Relaxed surfaces of Mn12Ge5 (R32)

Miller indices refer to the conventional cell with roughly a = 6.9 Å, c = 15.8 Å. A slab's termination, or an adsorbate's site, needn't be the most stable one. Unless it was free, the lattice is the bulk crystal's, which may come from another functional.

A (10-10) slab with N added as an adsorbate (25 Ge, 60 Mn and 1 N atoms, net moment 63.9 μB), relaxed in RPBE with the first 46 atoms held:
86
Lattice="7.0458 0 0 0 16.2553 0 0 0 23.4727" pbc="T T F"
Ge 6.395 10.806 5.664
Ge 6.213 5.647 6.093
Mn 1.332 4.238 6.222
Mn 5.916 8.36 6.195
Mn 3.446 15.429 6.185
Ge 5.771 0.299 6.287
Mn 3.736 5.52 6.35
Ge 3.422 8.118 6.346
Mn 3.938 10.75 6.34
Mn 1.317 1.427 6.369
Ge 3.502 2.965 6.408
Mn 1.285 12.382 6.371
Mn 1.354 9.558 6.54
Mn 5.331 13.048 6.56
Mn 1.232 6.907 6.817
Mn 0.663 15.025 6.824
Mn 6.162 2.826 7.049
Mn 2.709 13.588 8.008
Mn 4.383 1.393 8.261
Mn 4.948 6.753 8.27
Mn 6.958 10.844 8.309
Ge 2.283 0.007 8.352
Mn 6.971 0.837 8.424
Mn 6.952 4.836 8.392
Mn 4.713 9.537 8.367
Ge 2.424 10.803 8.424
Mn 5.092 15.022 8.443
Mn 1.616 2.707 8.503
Ge 2.276 5.406 8.548
Ge 7.033 8.385 8.52
Ge 0.003 13.349 8.535
Mn 4.339 4.112 8.693
Mn 4.627 12.162 8.893
Mn 2.657 8.098 8.981
Mn 6.174 2.68 9.958
Mn 1.174 14.942 10.158
Mn 0.906 6.749 10.343
Mn 1.434 12.167 10.329
Ge 5.787 5.39 10.4
Ge 3.523 2.543 10.488
Mn 3.523 6.239 10.488
Mn 5.261 8.098 10.492
Mn 3.523 10.143 10.488
Ge 3.523 13.758 10.488
Mn 3.523 16.203 10.488
Ge 5.99 16.227 10.459
Mn 0.991 9.562 10.554
Ge 5.852 10.722 10.577
Mn 1.561 4.175 10.709
Mn 1.154 1.338 10.796
Mn 6.207 13.462 11.088
Mn 2.627 8.096 11.951
Mn 4.618 4.12 12.122
Mn 4.4 12.157 12.314
Ge 0.006 3.049 12.397
Ge 0.012 8.08 12.425
Mn 5.13 1.337 12.452
Ge 2.303 10.739 12.468
Mn 7.036 11.505 12.515
Mn 1.694 13.509 12.493
Ge 2.486 5.394 12.621
Mn 4.705 6.852 12.583
Mn 6.954 15.506 12.557
Ge 2.246 16.137 12.604
Mn 4.928 9.532 12.715
Mn 4.379 14.95 12.703
Mn 2.768 2.518 12.888
Mn 6.789 5.491 12.856
Mn 6.171 13.377 13.919
Mn 0.757 1.352 14.151
Mn 1.185 9.412 14.232
Mn 1.372 6.827 14.368
Mn 5.573 3.131 14.5
Mn 1.31 12.122 14.597
Ge 3.543 13.387 14.567
Mn 1.355 4.032 14.665
Mn 4.141 5.672 14.652
Ge 3.435 8.251 14.657
Mn 3.644 10.781 14.708
Ge 5.793 16.06 14.69
Mn 3.532 0.967 14.766
N 2.248 2.372 14.768
Mn 5.96 7.974 14.783
Ge 6.156 10.739 14.759
Mn 1.378 14.957 14.792
Ge 6.509 5.48 15.505

A (10-10) slab (25 Ge and 60 Mn atoms, net moment 63.3 μB), relaxed in RPBE with the first 46 atoms held:
85
Lattice="7.0458 0 0 0 16.2553 0 0 0 23.4727" pbc="T T F"
Ge 6.395 10.806 5.664
Ge 6.213 5.647 6.093
Mn 1.332 4.238 6.222
Mn 5.916 8.36 6.195
Mn 3.446 15.429 6.185
Ge 5.771 0.299 6.287
Mn 3.736 5.52 6.35
Ge 3.422 8.118 6.346
Mn 3.938 10.75 6.34
Mn 1.317 1.427 6.369
Ge 3.502 2.965 6.408
Mn 1.285 12.382 6.371
Mn 1.354 9.558 6.54
Mn 5.331 13.048 6.56
Mn 1.232 6.907 6.817
Mn 0.663 15.025 6.824
Mn 6.162 2.826 7.049
Mn 2.709 13.588 8.008
Mn 4.383 1.393 8.261
Mn 4.948 6.753 8.27
Mn 6.958 10.844 8.309
Ge 2.283 0.007 8.352
Mn 6.971 0.837 8.424
Mn 6.952 4.836 8.392
Mn 4.713 9.537 8.367
Ge 2.424 10.803 8.424
Mn 5.092 15.022 8.443
Mn 1.616 2.707 8.503
Ge 2.276 5.406 8.548
Ge 7.033 8.385 8.52
Ge 0.003 13.349 8.535
Mn 4.339 4.112 8.693
Mn 4.627 12.162 8.893
Mn 2.657 8.098 8.981
Mn 6.174 2.68 9.958
Mn 1.174 14.942 10.158
Mn 0.906 6.749 10.343
Mn 1.434 12.167 10.329
Ge 5.787 5.39 10.4
Ge 3.523 2.543 10.488
Mn 3.523 6.239 10.488
Mn 5.261 8.098 10.492
Mn 3.523 10.143 10.488
Ge 3.523 13.758 10.488
Mn 3.523 16.203 10.488
Ge 5.99 16.227 10.459
Mn 0.986 9.562 10.559
Ge 5.852 10.729 10.589
Mn 1.544 4.18 10.679
Mn 1.156 1.34 10.787
Mn 6.217 13.484 11.107
Mn 2.633 8.095 11.943
Mn 4.625 4.104 12.139
Mn 4.402 12.16 12.326
Mn 5.082 1.382 12.392
Ge 0.01 3.06 12.399
Ge 0.023 8.065 12.426
Ge 2.302 10.744 12.47
Mn 7.04 11.521 12.527
Mn 1.687 13.542 12.507
Ge 2.487 5.351 12.625
Mn 4.697 6.842 12.588
Mn 6.968 15.567 12.602
Ge 2.295 16.243 12.639
Mn 4.95 9.521 12.73
Mn 4.372 14.95 12.701
Mn 2.612 2.638 12.79
Mn 6.765 5.492 12.885
Mn 6.2 13.415 13.922
Mn 0.715 1.36 14.134
Mn 1.202 9.393 14.23
Mn 1.406 6.802 14.356
Mn 5.611 3.077 14.528
Mn 4.202 5.565 14.635
Mn 1.327 12.124 14.613
Ge 3.555 13.378 14.565
Mn 3.458 1.351 14.7
Mn 1.449 3.91 14.654
Ge 3.469 8.207 14.651
Mn 3.654 10.764 14.711
Ge 5.664 16.231 14.656
Mn 5.996 7.901 14.794
Ge 6.173 10.724 14.766
Mn 1.465 15.044 14.791
Ge 6.582 5.396 15.512
